Relaxed structures: Ni(001) on K-ended KMgF3(001) (cubic perovskite structure)

The metal film is strained to fit the substrate, and the learned potential PET-MAD placed it. DFT then relaxed the substrate's upper half and the film's two nearest planes, with the rest of the film rigid.

The substrate's slab alone (45 F, 15 K and 15 Mg atoms), relaxed in r2SCAN+rVV10:
75
Lattice="3.9621 7.9243 0 -7.9243 3.9621 0 0 0 29.2758" pbc="T T F"
F -3.962 1.981 5.5
F 0 1.981 5.5
F -5.943 3.962 5.5
F -1.981 3.962 5.5
F 1.981 3.962 5.5
F -3.962 5.943 5.5
F 0 5.943 5.5
F -1.981 7.924 5.5
F 1.981 7.924 5.5
F -3.962 9.905 5.5
Mg -1.981 1.981 5.614
Mg -5.943 5.943 5.614
Mg -1.981 5.943 5.614
Mg 1.981 5.943 5.614
Mg -1.981 9.905 5.614
K 0 0 7.5
F -1.981 1.981 7.549
K -3.962 3.962 7.5
K 0 3.962 7.5
F -5.943 5.943 7.549
F -1.981 5.943 7.549
F 1.981 5.943 7.549
K -3.962 7.924 7.5
K 0 7.924 7.5
F -1.981 9.905 7.549
F -3.962 1.981 9.528
Mg -1.981 1.981 9.528
F 0 1.981 9.528
F -5.943 3.962 9.528
F -1.981 3.962 9.528
F 1.981 3.962 9.528
Mg -5.943 5.943 9.528
F -3.962 5.943 9.528
Mg -1.981 5.943 9.528
F 0 5.943 9.528
Mg 1.981 5.943 9.528
F -1.981 7.924 9.528
F 1.981 7.924 9.528
F -3.962 9.905 9.528
Mg -1.981 9.905 9.528
K 0 0 11.509
F -1.981 1.981 11.509
K -3.962 3.962 11.509
K 0 3.962 11.509
F -5.943 5.943 11.509
F -1.981 5.943 11.509
F 1.981 5.943 11.509
K -3.962 7.924 11.509
K 0 7.924 11.509
F -1.981 9.905 11.509
F -3.962 1.981 13.48
Mg -1.981 1.981 13.509
F 0 1.981 13.48
F -5.943 3.962 13.48
F -1.981 3.962 13.48
F 1.981 3.962 13.48
Mg -5.943 5.943 13.509
F -3.962 5.943 13.48
Mg -1.981 5.943 13.509
F 0 5.943 13.48
Mg 1.981 5.943 13.509
F -1.981 7.924 13.48
F 1.981 7.924 13.48
F -3.962 9.905 13.48
Mg -1.981 9.905 13.509
K 0 0 15.407
K -3.962 3.962 15.407
K 0.001 3.962 15.407
K -3.962 7.924 15.407
K 0 7.924 15.407
F -1.981 1.981 15.475
F -5.943 5.943 15.475
F -1.981 5.943 15.475
F 1.981 5.943 15.475
F -1.981 9.905 15.475

The strained film alone (52 Ni atoms), relaxed in r2SCAN+rVV10:
52
Lattice="3.9621 7.9243 0 -7.9243 3.9621 0 0 0 29.2758" pbc="T T F"
Ni -0.489 1.936 17.786
Ni -3.842 2.851 17.786
Ni -7.195 3.765 17.786
Ni -1.709 4.07 17.786
Ni -5.061 4.984 17.786
Ni 0.425 5.289 17.786
Ni -2.928 6.203 17.786
Ni 2.558 6.508 17.786
Ni -6.28 7.117 17.786
Ni -0.794 7.422 17.786
Ni -4.147 8.337 17.786
Ni 1.339 8.641 17.786
Ni -2.013 9.556 17.786
Ni -2.166 2.393 19.452
Ni -5.518 3.308 19.452
Ni -0.032 3.613 19.452
Ni -3.385 4.527 19.452
Ni 2.101 4.832 19.452
Ni -6.738 5.441 19.452
Ni -1.251 5.746 19.452
Ni -4.604 6.66 19.452
Ni 0.882 6.965 19.452
Ni -2.471 7.879 19.452
Ni 3.015 8.184 19.452
Ni -0.337 9.099 19.452
Ni -3.69 10.013 19.452
Ni -0.49 1.935 21.214
Ni -3.843 2.85 21.214
Ni -7.196 3.764 21.214
Ni -1.709 4.069 21.214
Ni -5.062 4.983 21.214
Ni 0.424 5.288 21.214
Ni -2.929 6.202 21.214
Ni 2.557 6.507 21.214
Ni -6.281 7.117 21.214
Ni -0.795 7.421 21.214
Ni -4.148 8.336 21.214
Ni 1.338 8.64 21.214
Ni -2.014 9.555 21.214
Ni -2.167 2.392 22.947
Ni -5.519 3.307 22.947
Ni -0.033 3.612 22.947
Ni -3.386 4.526 22.947
Ni 2.1 4.831 22.947
Ni -6.738 5.44 22.947
Ni -1.252 5.745 22.947
Ni -4.605 6.659 22.947
Ni 0.881 6.964 22.947
Ni -2.471 7.878 22.947
Ni 3.015 8.183 22.947
Ni -0.338 9.098 22.947
Ni -3.691 10.012 22.947
